Relaxed point defects in TaMg2Cu3O6 (C2/m)

Each is one defect in a periodic cell, named by the atoms that it adds and removes. Nearby atoms may have rearranged, and its site needn't be the most stable one. Unless it was free, the lattice is the bulk crystal's, which may come from another functional.

O in place of one Mg atom (Cu24Mg15O49Ta8, charge -3, atomic moments summing to 1 μB), relaxed in r2SCAN:
96
Lattice="-10.6809 0 0.0003 1.7828 9.2387 -5.7262 1.7828 -9.2387 -5.7262" pbc="T T T"
Ta -1.77 -0.002 -11.434
O 2.718 -1.567 -10.434
O -2.629 -1.517 -10.388
O -0.071 -0.06 -10.385
O -5.381 -0.012 -10.372
O -2.621 1.455 -10.383
O 2.671 1.249 -10.251
Cu -7.915 -4.496 -8.621
Cu 0.129 -2.858 -8.561
Cu 2.636 -1.588 -8.595
Cu -2.642 -1.53 -8.555
Cu 0.037 -0.157 -8.551
Cu -2.738 1.518 -8.557
Cu 0.108 3.22 -8.642
Cu -5.3 -3.181 -8.52
Cu -5.307 0.023 -8.543
Cu -8.012 1.502 -8.481
Cu -5.272 3.013 -8.523
Cu -2.7 4.641 -8.548
O -0.601 -4.603 -8.175
O -7.829 -4.439 -6.819
O 0 3.145 -6.792
O -7.89 4.601 -6.791
O -0.018 6.052 -6.818
O -0.08 -6.412 -6.715
O -5.36 -6.132 -6.711
O -2.709 -4.654 -6.695
O -5.317 -3.127 -6.681
O 0.091 -2.89 -6.682
O -2.688 -1.459 -6.726
O -8.015 -1.446 -6.744
O -5.259 0.004 -6.704
O 0.093 -0.001 -6.715
O -7.994 1.511 -6.665
O -2.698 1.487 -6.724
O -5.356 3.102 -6.698
O -2.61 4.609 -6.713
O -5.36 6.098 -6.714
O -8.012 7.697 -6.677
Ta -0.753 -4.687 -6.097
Mg -0.857 1.542 -5.76
Mg -0.845 7.674 -5.75
Ta -8.894 -9.171 -5.703
Mg -6.252 -7.7 -5.697
Ta -6.3 -4.684 -5.7
Mg -3.533 -3.144 -5.659
Mg -6.203 -1.579 -5.707
Ta -8.875 -0.012 -5.698
Ta -3.536 -0.025 -5.696
Mg -6.204 1.533 -5.653
Mg -8.883 3.083 -5.725
Mg -3.539 3.069 -5.683
Ta -6.222 4.612 -5.687
Ta -0.876 4.612 -5.727
Mg -3.544 6.148 -5.673
Mg -8.889 6.155 -5.743
Mg -6.239 7.69 -5.665
Mg -3.534 -6.125 -5.621
Mg -8.887 -3.109 -5.647
Mg -0.869 -1.566 -5.591
Mg -0.859 -7.724 -5.547
O 0.683 -4.518 -4.751
O -1.732 -3.177 -4.774
O -1.707 -6.081 -4.74
O -7.088 -3.125 -4.652
O -7.15 -0.017 -4.66
O -1.821 0.022 -4.668
O -4.383 1.487 -4.655
O 0.93 1.514 -4.706
O -7.086 3.131 -4.665
O -1.679 3.094 -4.715
O -4.5 4.604 -4.696
O 0.85 4.612 -4.721
O -1.677 6.119 -4.716
O -6.931 -6.115 -4.595
O -4.538 -4.6 -4.639
O -4.391 -1.469 -4.649
O 0.99 -1.412 -4.592
O -7.079 6.066 -4.649
Cu 0.774 -4.616 -2.927
Cu -1.711 -3.23 -2.947
Cu 0.878 1.479 -2.875
Cu -7.081 -3.057 -2.822
Cu -4.5 -1.572 -2.826
Cu -9.744 -1.52 -2.772
Cu -7.106 -0.068 -2.823
Cu -1.738 0.117 -2.829
Cu -4.402 1.558 -2.819
Cu -1.752 2.836 -2.837
Cu -7.026 3.173 -2.819
Cu -4.543 4.565 -2.833
O -9.731 1.313 -1.076
O -4.485 -1.516 -0.995
O -7.05 -0.039 -0.987
O -1.71 -0.04 -0.998
O -4.508 1.442 -0.992

O in place of one Ta atom (Cu24Mg16O49Ta7, charge -1, atomic moments summing to 3.8 μB), loosely relaxed in r2SCAN:
96
Lattice="-10.6809 0 0.0003 1.7828 9.2387 -5.7262 1.7828 -9.2387 -5.7262" pbc="T T T"
Ta -1.797 0.004 -11.435
O 3.269 -0.512 -10.978
O 2.621 -1.652 -10.397
O -2.627 -1.514 -10.429
O -0.078 -0.036 -10.421
O -2.63 1.499 -10.423
O -5.114 -0.015 -10.292
O 2.526 1.773 -10.3
Cu -5.375 -3.101 -8.566
Cu 0.034 -3.08 -8.605
Cu 2.665 -1.585 -8.571
Cu -2.721 -1.515 -8.605
Cu 0.005 -0.019 -8.603
Cu -2.73 1.511 -8.597
Cu 2.581 1.688 -8.56
Cu -5.334 3.094 -8.551
Cu 0.048 3.096 -8.597
Cu -7.993 4.586 -8.603
Cu -5.17 -0.004 -8.549
O -0.06 -6.066 -6.798
O -7.935 -4.575 -6.756
O -2.609 -4.61 -6.761
O -0.035 -3.126 -6.775
O -8.028 -1.48 -6.75
O -2.722 -1.481 -6.771
O 0.081 0.003 -6.775
O -2.715 1.486 -6.763
O -0.016 3.126 -6.76
O -7.919 4.538 -6.763
O -2.598 4.612 -6.753
O -0.041 6.072 -6.801
O -5.354 -6.079 -6.738
O -5.375 -3.113 -6.733
O -5.285 0.003 -6.717
O -8.028 1.481 -6.739
O -5.363 3.103 -6.719
O -5.354 6.054 -6.743
Mg -0.888 -1.551 -5.766
Mg -0.884 1.539 -5.76
Mg 1.805 6.157 -5.834
Mg -0.893 7.733 -5.839
Mg -6.328 -7.758 -5.724
Mg -0.817 -7.762 -5.737
Mg 1.778 -6.26 -5.733
Mg -3.564 -6.156 -5.723
Ta -6.248 -4.641 -5.719
Ta -0.881 -4.645 -5.726
Mg -3.563 -3.092 -5.735
Mg 1.781 -3.081 -5.744
Mg -6.227 -1.551 -5.705
Ta -3.554 -0.004 -5.723
Ta 1.784 0 -5.731
Mg -6.223 1.539 -5.697
Mg -8.89 3.072 -5.711
Mg -3.556 3.078 -5.725
Ta -6.227 4.624 -5.709
Ta -0.881 4.625 -5.73
Mg -3.561 6.159 -5.721
Mg -6.315 7.744 -5.726
O -1.774 -6.076 -4.701
O -4.517 -4.602 -4.691
O 0.823 -4.579 -4.712
O -7.092 -3.118 -4.686
O -1.75 -3.108 -4.734
O -4.399 -1.482 -4.691
O 0.913 -1.48 -4.724
O -7.191 -0.005 -4.693
O -1.814 -0.002 -4.746
O -4.39 1.475 -4.674
O 0.916 1.476 -4.705
O -7.084 3.107 -4.672
O -1.735 3.115 -4.725
O -4.501 4.602 -4.69
O 0.836 4.626 -4.711
O -7.1 6.048 -4.666
O -1.721 6.106 -4.714
O -7.074 -6.06 -4.649
Cu -4.457 -4.61 -2.861
Cu -7.151 -3.088 -2.851
Cu -1.79 -3.099 -2.905
Cu -9.704 -1.677 -2.907
Cu -4.445 -1.521 -2.859
Cu -7.12 -0.009 -2.863
Cu -1.911 0.004 -2.916
Cu -9.714 1.675 -2.875
Cu -1.776 3.078 -2.893
Cu -9.777 4.621 -2.868
Cu -4.442 4.616 -2.861
Cu -4.393 1.505 -2.837
Cu -7.158 3.07 -2.841
O -9.643 -1.808 -1.174
O -2.036 0 -1.181
O -9.68 1.749 -1.136
O -4.535 -1.509 -1.034
O -7.033 -0.006 -1.046
O -4.509 1.493 -1.011

O in place of one Ta atom (Cu24Mg16O49Ta7, charge -3, atomic moments summing to 1.9 μB), loosely relaxed in r2SCAN:
96
Lattice="-10.6809 0 0.0003 1.7828 9.2387 -5.7262 1.7828 -9.2387 -5.7262" pbc="T T T"
Ta -1.807 0.007 -11.431
O 3.271 -0.492 -10.999
O 2.621 -1.642 -10.406
O -2.626 -1.522 -10.429
O -0.084 -0.041 -10.422
O -2.63 1.503 -10.421
O -5.109 -0.022 -10.275
O 2.499 1.79 -10.293
Cu -2.668 -4.619 -8.584
Cu -5.368 -3.09 -8.558
Cu 0.023 -3.063 -8.612
Cu -8 -1.544 -8.578
Cu -2.724 -1.525 -8.603
Cu 0.027 -0.024 -8.607
Cu -2.739 1.519 -8.595
Cu 2.598 1.666 -8.552
Cu 0.051 3.083 -8.601
Cu -5.222 -0.004 -8.531
Cu -5.341 3.071 -8.55
O -0.071 -6.058 -6.801
O -7.935 -4.551 -6.761
O -2.607 -4.603 -6.756
O -0.037 -3.126 -6.782
O -8.026 -1.471 -6.752
O -2.721 -1.48 -6.767
O 0.088 0.001 -6.778
O -2.715 1.488 -6.756
O -0.017 3.127 -6.763
O -7.92 4.528 -6.76
O -0.045 6.066 -6.801
O -5.337 -6.065 -6.736
O -5.368 -3.105 -6.724
O -5.283 0.001 -6.695
O -8.02 1.473 -6.727
O -5.356 3.094 -6.713
O -2.598 4.609 -6.749
O -5.341 6.043 -6.743
Mg -0.891 7.742 -5.853
Mg -0.884 -1.553 -5.778
Mg -0.882 1.538 -5.773
Mg 1.808 6.171 -5.839
Mg -6.369 -7.781 -5.725
Mg -0.803 -7.781 -5.742
Mg 1.773 -6.294 -5.736
Mg -3.569 -6.152 -5.722
Ta -6.258 -4.653 -5.738
Ta -0.871 -4.652 -5.712
Mg -3.561 -3.093 -5.73
Mg 1.783 -3.073 -5.748
Mg -6.226 -1.553 -5.701
Ta -8.897 0.005 -5.706
Ta -3.551 -0.007 -5.709
Mg -6.22 1.537 -5.692
Mg -8.885 3.064 -5.713
Mg -3.556 3.078 -5.719
Ta -6.232 4.626 -5.722
Ta -0.875 4.623 -5.728
Mg -3.563 6.158 -5.717
Mg -6.338 7.755 -5.714
O -1.8 -0.002 -4.761
O -1.792 -6.067 -4.706
O -4.52 -4.596 -4.69
O 0.829 -4.567 -4.72
O -7.09 -3.114 -4.691
O -1.747 -3.102 -4.739
O -4.395 -1.487 -4.684
O 0.91 -1.487 -4.736
O -7.183 -0.009 -4.689
O -4.386 1.481 -4.671
O 0.906 1.484 -4.725
O -7.078 3.105 -4.679
O -1.73 3.113 -4.73
O -4.498 4.6 -4.689
O 0.842 4.626 -4.724
O -7.094 6.036 -4.66
O -1.718 6.109 -4.721
O -7.071 -6.049 -4.646
Cu -9.772 -4.644 -2.879
Cu -4.465 -4.607 -2.859
Cu -7.15 -3.088 -2.854
Cu -1.754 -3.072 -2.905
Cu -9.728 -1.638 -2.905
Cu -4.448 -1.526 -2.851
Cu -7.162 -0.004 -2.855
Cu -1.847 0.009 -2.924
Cu -9.743 1.661 -2.885
Cu -1.735 3.04 -2.893
Cu -9.765 4.58 -2.876
Cu -4.391 1.505 -2.83
Cu -7.172 3.062 -2.843
O -9.629 -1.836 -1.171
O -2.063 -0.006 -1.191
O -9.671 1.779 -1.141
O -4.548 -1.515 -1.026
O -7.038 -0.01 -1.038
O -4.52 1.496 -1.003

O in place of one Ta atom (Cu24Mg16O49Ta7, charge -5), loosely relaxed in r2SCAN:
96
Lattice="-10.6809 0 0.0003 1.7828 9.2387 -5.7262 1.7828 -9.2387 -5.7262" pbc="T T T"
Ta -1.762 0.022 -11.421
O -2.6 -1.512 -10.442
O -0.026 -0.017 -10.446
O -2.584 1.532 -10.429
O -5.052 0.046 -10.271
Cu -5.364 -3.062 -8.567
Cu -0.038 -3.12 -8.576
Cu -2.748 -1.478 -8.61
Cu 0.105 -0.016 -8.633
Cu -2.792 1.493 -8.609
Cu 2.623 1.706 -8.561
Cu -5.381 3.005 -8.558
Cu 0.036 3.163 -8.604
Cu 2.666 4.551 -8.586
Cu -5.182 0.044 -8.529
Cu 2.486 -1.856 -8.414
O -0.062 -5.986 -6.813
O -2.585 -4.582 -6.759
O -0.041 -3.116 -6.752
O -2.738 -1.452 -6.767
O 0.142 0.018 -6.808
O -2.747 1.475 -6.772
O -0.035 3.157 -6.777
O -2.56 4.598 -6.763
O -5.284 6.003 -6.754
O -0.055 6.054 -6.792
O -5.328 -6.032 -6.748
O -7.939 -4.55 -6.719
O -5.364 -3.096 -6.732
O -7.993 -1.456 -6.668
O -5.242 0.013 -6.685
O -8.022 1.453 -6.735
O -5.378 3.107 -6.726
O -7.952 4.564 -6.741
Mg -0.881 1.574 -5.859
Mg -8.839 6.372 -5.889
Mg -0.721 7.886 -5.932
Mg -8.882 -6.29 -5.756
Mg -3.546 -3.075 -5.768
Mg -0.885 -1.534 -5.836
Mg -3.545 3.107 -5.768
Mg 1.785 3.059 -5.771
Mg -3.554 6.15 -5.763
Mg -6.331 -7.763 -5.728
Mg -0.773 -7.733 -5.735
Mg -3.559 -6.131 -5.749
Ta -6.243 -4.632 -5.713
Ta -0.851 -4.639 -5.654
Mg -8.892 -3.052 -5.727
Mg -6.203 -1.53 -5.717
Mg -6.215 1.555 -5.721
Ta -6.248 4.656 -5.73
Mg -6.317 7.814 -5.668
Ta -8.887 0.025 -5.641
Ta -3.545 0.021 -5.627
Ta -0.84 4.68 -5.606
O 1.106 8.069 -5.165
O 0.868 -1.482 -4.775
O -1.733 0.017 -4.843
O -1.753 3.077 -4.754
O -1.819 -6.051 -4.712
O -4.499 -4.578 -4.695
O 0.845 -4.506 -4.694
O -7.062 -3.094 -4.685
O -1.761 -3.076 -4.736
O -4.399 -1.504 -4.682
O -7.141 0.022 -4.686
O -4.404 1.529 -4.679
O 0.886 1.498 -4.736
O -7.085 3.109 -4.697
O 0.827 4.408 -4.663
O -4.534 4.584 -4.689
O -1.927 5.952 -4.656
O -7.09 6.079 -4.669
O 0.708 -7.325 -4.569
O -7.044 -6.042 -4.646
O 0.433 6.943 -4.383
Cu -9.576 -1.552 -2.967
Cu -1.969 0.125 -3.039
Cu -4.375 -4.609 -2.864
Cu -1.816 -3.159 -2.901
Cu -7.172 -3.015 -2.85
Cu -9.707 1.616 -2.896
Cu -7.171 3.102 -2.859
Cu -1.779 3.07 -2.911
Cu -4.433 4.613 -2.861
Cu -4.38 -1.504 -2.842
Cu -7.217 -0.02 -2.848
Cu -4.319 1.517 -2.832
Cu -9.781 4.539 -2.832
O -9.427 -1.845 -1.264
O -2.096 0.171 -1.314
O -9.623 1.798 -1.158
O -4.474 -1.5 -1.012
O -6.98 0.009 -1.042
O -4.529 1.528 -1.007

O in place of one Ta atom (Cu24Mg16O49Ta7, charge -2, atomic moments summing to 2.8 μB), loosely relaxed in r2SCAN:
96
Lattice="-10.6809 0 0.0003 1.7828 9.2387 -5.7262 1.7828 -9.2387 -5.7262" pbc="T T T"
Ta -1.802 0.004 -11.435
O 3.272 -0.492 -11.039
O 2.636 -1.618 -10.412
O -2.628 -1.517 -10.428
O -0.079 -0.038 -10.425
O -2.631 1.499 -10.421
O -5.116 -0.02 -10.284
O 2.516 1.772 -10.297
Cu -5.369 -3.094 -8.564
Cu 0.005 -3.079 -8.608
Cu -7.963 -1.512 -8.585
Cu -2.716 -1.525 -8.603
Cu 0.015 -0.02 -8.608
Cu -2.73 1.512 -8.596
Cu 2.599 1.661 -8.556
Cu -5.349 3.077 -8.552
Cu 0.052 3.092 -8.593
Cu -7.994 4.575 -8.605
Cu -5.235 -0.007 -8.543
O -0.067 -6.063 -6.797
O -7.938 -4.571 -6.757
O -2.609 -4.608 -6.756
O -0.038 -3.127 -6.778
O -8.022 -1.474 -6.757
O -2.723 -1.481 -6.769
O 0.083 0.002 -6.779
O -2.716 1.486 -6.76
O -0.014 3.128 -6.756
O -7.922 4.53 -6.762
O -0.04 6.072 -6.796
O -5.348 -6.075 -6.736
O -5.372 -3.112 -6.729
O -5.286 0.002 -6.707
O -8.023 1.48 -6.73
O -5.36 3.096 -6.717
O -2.596 4.612 -6.749
O -5.345 6.049 -6.745
Mg 1.781 -3.078 -5.75
Mg -0.888 -1.552 -5.774
Mg -0.884 1.537 -5.766
Mg 1.809 6.165 -5.834
Mg -0.892 7.738 -5.845
Mg -6.345 -7.769 -5.718
Mg -0.811 -7.768 -5.739
Mg 1.772 -6.275 -5.73
Mg -3.567 -6.155 -5.717
Ta -6.252 -4.649 -5.727
Ta -0.879 -4.648 -5.714
Mg -3.562 -3.093 -5.732
Mg -6.225 -1.551 -5.702
Ta -8.895 0.001 -5.725
Ta -3.555 -0.005 -5.714
Mg -6.221 1.538 -5.689
Mg -8.887 3.068 -5.702
Mg -3.556 3.076 -5.722
Ta -6.23 4.626 -5.723
Ta -0.877 4.626 -5.728
Mg -3.562 6.158 -5.715
Mg -6.325 7.749 -5.719
O -1.806 -0.004 -4.754
O -1.782 -6.073 -4.699
O -4.52 -4.6 -4.689
O 0.826 -4.576 -4.716
O -7.092 -3.117 -4.692
O -1.749 -3.105 -4.734
O -4.398 -1.486 -4.685
O 0.913 -1.483 -4.735
O -7.191 -0.008 -4.69
O -4.388 1.477 -4.669
O 0.91 1.474 -4.71
O -7.078 3.109 -4.673
O -1.733 3.116 -4.727
O -4.501 4.6 -4.692
O 0.84 4.631 -4.713
O -7.096 6.044 -4.666
O -1.719 6.11 -4.717
O -7.076 -6.059 -4.65
Cu -4.463 -4.6 -2.858
Cu -7.133 -3.083 -2.855
Cu -1.765 -3.083 -2.902
Cu -9.73 -1.641 -2.908
Cu -4.468 -1.546 -2.853
Cu -7.133 -0.014 -2.858
Cu -1.832 0.003 -2.92
Cu -9.758 1.619 -2.871
Cu -1.767 3.068 -2.893
Cu -9.773 4.617 -2.869
Cu -4.449 4.612 -2.859
Cu -4.411 1.526 -2.83
Cu -7.132 3.077 -2.84
O -9.635 -1.822 -1.175
O -2.05 -0.001 -1.189
O -9.682 1.752 -1.134
O -4.542 -1.513 -1.027
O -7.036 -0.009 -1.04
O -4.515 1.497 -1.003

O in place of one Ta atom (Cu24Mg16O49Ta7, charge -4, atomic moments summing to 0.9 μB), loosely relaxed in r2SCAN:
96
Lattice="-10.6809 0 0.0003 1.7828 9.2387 -5.7262 1.7828 -9.2387 -5.7262" pbc="T T T"
Ta -1.775 0.02 -11.436
O -2.595 -1.518 -10.441
O -0.044 -0.037 -10.44
O -2.592 1.518 -10.432
O -5.076 0.013 -10.265
O 2.501 1.874 -10.28
O 2.43 -2.02 -10.185
Cu -2.659 -4.619 -8.586
Cu -5.383 -3.069 -8.557
Cu -0.012 -3.069 -8.605
Cu -2.718 -1.511 -8.618
Cu 0.061 -0.028 -8.623
Cu -2.773 1.513 -8.615
Cu 0.059 3.113 -8.602
Cu 2.676 4.526 -8.6
Cu -8.041 -1.652 -8.46
Cu -5.235 0.022 -8.528
Cu 2.637 1.684 -8.549
Cu -5.385 3.027 -8.545
O -0.062 -6.021 -6.808
O -2.599 -4.588 -6.76
O -0.039 -3.11 -6.776
O -2.724 -1.48 -6.783
O 0.111 0.014 -6.794
O -2.728 1.502 -6.779
O -0.024 3.131 -6.769
O -7.934 4.536 -6.753
O -2.585 4.597 -6.756
O -0.052 6.048 -6.812
O -5.329 -6.047 -6.738
O -7.941 -4.535 -6.742
O -5.369 -3.089 -6.718
O -8.003 -1.465 -6.667
O -5.303 0.01 -6.685
O -8.02 1.467 -6.719
O -5.37 3.093 -6.706
O -5.294 6.021 -6.738
Mg 1.817 6.266 -5.887
Mg -0.807 7.796 -5.908
Mg -0.888 -1.539 -5.798
Mg -0.887 1.552 -5.809
Mg -6.359 -7.779 -5.712
Mg -0.777 -7.749 -5.703
Mg 1.785 -6.287 -5.73
Mg -3.562 -6.136 -5.733
Ta -6.254 -4.642 -5.733
Ta -0.859 -4.642 -5.695
Mg -8.898 -3.054 -5.722
Mg -3.557 -3.084 -5.739
Mg -6.219 -1.54 -5.67
Ta -8.897 0.033 -5.679
Ta -3.56 0.006 -5.749
Mg -6.219 1.551 -5.675
Mg -8.89 3.069 -5.73
Mg -3.557 3.091 -5.732
Ta -6.241 4.647 -5.731
Ta -0.864 4.634 -5.681
Mg -3.546 6.154 -5.731
Mg -6.316 7.79 -5.663
O 1.18 8.21 -5.422
O -1.794 0.012 -4.808
O -1.806 -6.045 -4.709
O -4.514 -4.581 -4.693
O 0.83 -4.522 -4.709
O -7.076 -3.107 -4.671
O -1.756 -3.083 -4.747
O -4.381 -1.472 -4.687
O 0.874 -1.469 -4.749
O -7.176 0.018 -4.665
O -4.372 1.481 -4.673
O 0.89 1.498 -4.72
O -7.082 3.115 -4.679
O -1.744 3.092 -4.739
O 0.836 4.541 -4.704
O -4.511 4.592 -4.686
O -7.092 6.055 -4.661
O -1.788 6.056 -4.706
O -7.056 -6.033 -4.638
Cu -1.84 0.087 -2.982
Cu -4.436 -4.603 -2.862
Cu -1.796 -3.119 -2.918
Cu -9.668 -1.593 -2.935
Cu -4.437 -1.533 -2.854
Cu -9.745 1.666 -2.885
Cu -1.747 3.042 -2.9
Cu -9.755 4.568 -2.858
Cu -7.125 -3.062 -2.838
Cu -7.17 -0.009 -2.837
Cu -4.343 1.522 -2.83
Cu -7.181 3.093 -2.845
O -2.145 0.109 -1.275
O -9.463 -1.889 -1.24
O -9.645 1.806 -1.145
O -4.512 -1.511 -1.029
O -7.009 0 -1.03
O -4.521 1.52 -1.007

Cu in place of one O atom (Cu25Mg16O47Ta8, charge +1), relaxed in r2SCAN:
96
Lattice="-10.6809 0 0.0003 1.7828 9.2387 -5.7262 1.7828 -9.2387 -5.7262" pbc="T T T"
O -2.635 -1.533 -10.472
O -0.1 -0.025 -10.468
O 2.719 -1.501 -10.421
O -5.392 -0.005 -10.448
O 2.706 1.466 -10.418
Cu -3.372 0.471 -9.631
Cu -2.68 -4.605 -8.583
Cu -5.35 -3.113 -8.606
Cu -0.038 -3.109 -8.591
Cu -2.591 -1.665 -8.614
Cu -7.943 -1.543 -8.588
Cu -5.539 -0.004 -8.585
Cu -0.14 0.06 -8.617
Cu -7.969 1.511 -8.587
Cu -2.236 2.036 -8.556
Cu -5.247 3.007 -8.612
Cu 0.022 3.109 -8.585
Cu -2.667 4.576 -8.581
O -7.947 -4.624 -6.757
O -5.386 -3.143 -6.771
O -0.032 -3.122 -6.76
O -8.031 -1.495 -6.76
O -2.697 -1.489 -6.783
O -5.291 0.005 -6.767
O 0.059 0.008 -6.78
O -8.032 1.488 -6.758
O -5.357 3.115 -6.768
O -0.027 3.126 -6.754
O -7.946 4.598 -6.761
O -5.365 6.086 -6.767
O -5.335 -6.117 -6.725
O -0.055 -6.119 -6.736
O -2.607 -4.596 -6.748
O -2.678 1.509 -6.718
O -2.593 4.582 -6.747
O -0.032 6.091 -6.745
Mg -6.339 -7.653 -5.907
Ta -3.542 0.032 -5.792
Ta 1.773 -0.007 -5.762
Ta -6.229 4.585 -5.756
Mg -6.249 7.658 -5.765
Mg -0.905 -7.687 -5.687
Mg 1.756 -6.151 -5.716
Mg -3.553 -6.085 -5.679
Ta -6.245 -4.6 -5.721
Ta -0.887 -4.594 -5.739
Mg -3.566 -3.053 -5.725
Mg 1.779 -3.075 -5.73
Mg -6.222 -1.529 -5.714
Mg -0.895 -1.531 -5.723
Mg -6.231 1.525 -5.708
Mg -0.885 1.526 -5.69
Mg -8.893 3.065 -5.718
Mg -3.557 3.059 -5.678
Ta -0.877 4.6 -5.709
Mg -8.89 6.136 -5.732
Mg -3.566 6.085 -5.72
Mg -0.868 7.654 -5.688
O -7.098 -6.119 -4.733
O -1.732 -6.086 -4.688
O -4.529 -4.583 -4.687
O 0.821 -4.607 -4.701
O -7.089 -3.132 -4.697
O -1.743 -3.132 -4.69
O -4.412 -1.469 -4.727
O 0.922 -1.479 -4.713
O -7.205 -0.003 -4.697
O -1.861 -0.024 -4.696
O -4.429 1.456 -4.674
O 0.928 1.476 -4.713
O -7.075 3.129 -4.689
O -1.728 3.13 -4.668
O -4.527 4.593 -4.691
O 0.836 4.608 -4.696
O -7.078 6.088 -4.717
O -1.755 6.088 -4.696
Cu 0.884 -4.612 -2.867
Cu -7.135 -3.112 -2.868
Cu -1.763 -3.072 -2.854
Cu -4.442 -1.517 -2.902
Cu 0.855 -1.547 -2.881
Cu -7.059 0.044 -2.869
Cu -1.795 -0.045 -2.863
Cu 0.822 1.535 -2.892
Cu -9.781 4.616 -2.863
Cu -4.579 1.507 -2.833
Cu -7.062 3.09 -2.847
Cu -1.758 3.078 -2.838
O -4.464 -1.59 -1.058
O -9.906 1.485 -1.063
O -9.84 -1.488 -1.042
O -7.067 0.038 -1.015
O -1.753 -0.019 -1.019
O -4.575 1.538 -0.958
Ta -5.279 -0.092 -0.157
Ta -0.045 -0.016 -0.026

Cu in place of one O atom (Cu25Mg16O47Ta8, charge +3), loosely relaxed in r2SCAN:
96
Lattice="-10.6809 0 0.0003 1.7828 9.2387 -5.7262 1.7828 -9.2387 -5.7262" pbc="T T T"
O 2.713 -1.371 -10.466
O 2.664 1.422 -10.483
O -2.688 1.517 -10.464
O -0.154 -0.003 -10.433
O -2.831 -1.365 -10.326
Cu -4.178 -0.649 -8.799
Cu 2.425 1.616 -8.652
Cu -5.284 -3.07 -8.639
Cu -0.003 -3.148 -8.581
Cu -2.202 -1.855 -8.565
Cu -7.961 -1.408 -8.629
Cu -0.027 -0.009 -8.597
Cu -2.714 1.564 -8.631
Cu -5.315 3.034 -8.634
Cu 0.034 3.115 -8.592
Cu 2.63 4.605 -8.589
Cu -6.199 0.557 -8.442
O -5.139 -0.083 -6.993
O -5.333 -6.025 -6.811
O -7.939 -4.626 -6.761
O -2.574 -4.605 -6.762
O -5.35 -3.124 -6.802
O -8.024 -1.457 -6.794
O -2.615 -1.529 -6.754
O 0.118 0 -6.772
O -8.047 1.495 -6.806
O -2.678 1.486 -6.801
O -5.377 3.111 -6.797
O -0.015 3.146 -6.76
O -7.955 4.64 -6.76
O -2.59 4.603 -6.764
O -5.329 6.039 -6.809
O -0.038 -6.133 -6.746
O 0 -3.143 -6.748
O -0.05 6.152 -6.719
Mg -6.168 -7.56 -5.88
Mg -6.19 7.573 -5.919
Ta -6.219 -4.568 -5.752
Mg -6.205 -1.528 -5.791
Ta -3.49 -0.025 -5.777
Mg -0.86 1.548 -5.76
Ta -6.236 4.579 -5.761
Mg -1.012 -7.646 -5.722
Mg -8.892 -6.146 -5.71
Mg -3.57 -6.106 -5.729
Ta -0.876 -4.609 -5.722
Mg -8.879 -3.077 -5.735
Mg -3.533 -3.079 -5.718
Mg -0.838 -1.551 -5.707
Ta -8.882 0.004 -5.714
Mg -6.216 1.553 -5.714
Mg -3.548 3.056 -5.744
Mg 1.78 3.092 -5.717
Ta -0.89 4.602 -5.734
Mg -3.58 6.097 -5.732
Mg 1.774 6.165 -5.693
Mg -1.021 7.653 -5.689
O -1.798 0.015 -4.757
O -4.407 1.433 -4.763
O -7.061 -6.12 -4.738
O -1.773 -6.098 -4.697
O -4.525 -4.591 -4.701
O 0.837 -4.636 -4.694
O -7.067 -3.096 -4.737
O -1.714 -3.147 -4.669
O -4.405 -1.451 -4.735
O 0.964 -1.476 -4.681
O -7.124 0.013 -4.748
O 0.952 1.482 -4.68
O -7.085 3.123 -4.727
O -1.734 3.132 -4.698
O -4.538 4.595 -4.707
O 0.817 4.641 -4.69
O -7.064 6.128 -4.748
O -1.797 6.089 -4.687
Cu -4.454 -4.588 -2.869
Cu -7.026 -3.09 -2.908
Cu -4.587 -1.552 -2.887
Cu -7.131 0.001 -2.889
Cu -1.798 0.029 -2.943
Cu -4.527 1.502 -2.922
Cu -7.072 3.12 -2.903
Cu -1.78 3.101 -2.86
Cu -4.43 4.629 -2.872
Cu 0.873 4.618 -2.862
Cu -1.777 -3.109 -2.834
Cu -9.788 -1.408 -2.836
Cu -9.788 1.442 -2.827
O -1.969 -0.005 -1.12
O -4.57 1.494 -1.069
O -4.618 -1.508 -1.016
O -9.808 -1.413 -0.965
O -7.171 0 -1.018
O -9.787 1.424 -0.947
Ta -0.298 0.013 -0.281
Ta -5.395 0.034 -0.054
